Relaxed crystal structures

Ru2ZrGe (Fm-3m), relaxed in PBE:
{"group": "Fm-3m", "cell": {"a": 6.282}, "sites": [["Zr", "4b", 0.5, 0.5, 0.5], ["Ge", "4a", 0, 0, 0], ["Ru", "8c", 0.25, 0.25, 0.25]]}

LiLuPtGe (F-43m), relaxed in PBE:
{"group": "F-43m", "cell": {"a": 6.46}, "sites": [["Lu", "4b", 0.5, 0.5, 0.5], ["Ge", "4a", 0, 0, 0], ["Pt", "4c", 0.25, 0.25, 0.25], ["Li", "4d", 0.75, 0.75, 0.75]]}

V2Ru3Ge2 (R3m), relaxed in PBE:
{"group": "R3m", "cell": {"a": 4.192, "c": 20.352}, "sites": [["Ge", "3a", 0, 0, 0], ["Ru", "3a", 0, 0, 0.1336], ["V", "3a", 0, 0, 0.2544], ["Ru", "3a", 0, 0, 0.3845], ["Ge", "3a", 0, 0, 0.5148], ["Ru", "3a", 0, 0, 0.6366], ["V", "3a", 0, 0, 0.7655]]}

Nb2Ru3Ge2 (R3m), relaxed in PBE:
{"group": "R3m", "cell": {"a": 4.314, "c": 21.006}, "sites": [["Ge", "3a", 0, 0, 0], ["Ru", "3a", 0, 0, 0.1308], ["Nb", "3a", 0, 0, 0.2532], ["Ru", "3a", 0, 0, 0.3818], ["Ge", "3a", 0, 0, 0.5123], ["Ru", "3a", 0, 0, 0.6348], ["Nb", "3a", 0, 0, 0.7635]]}
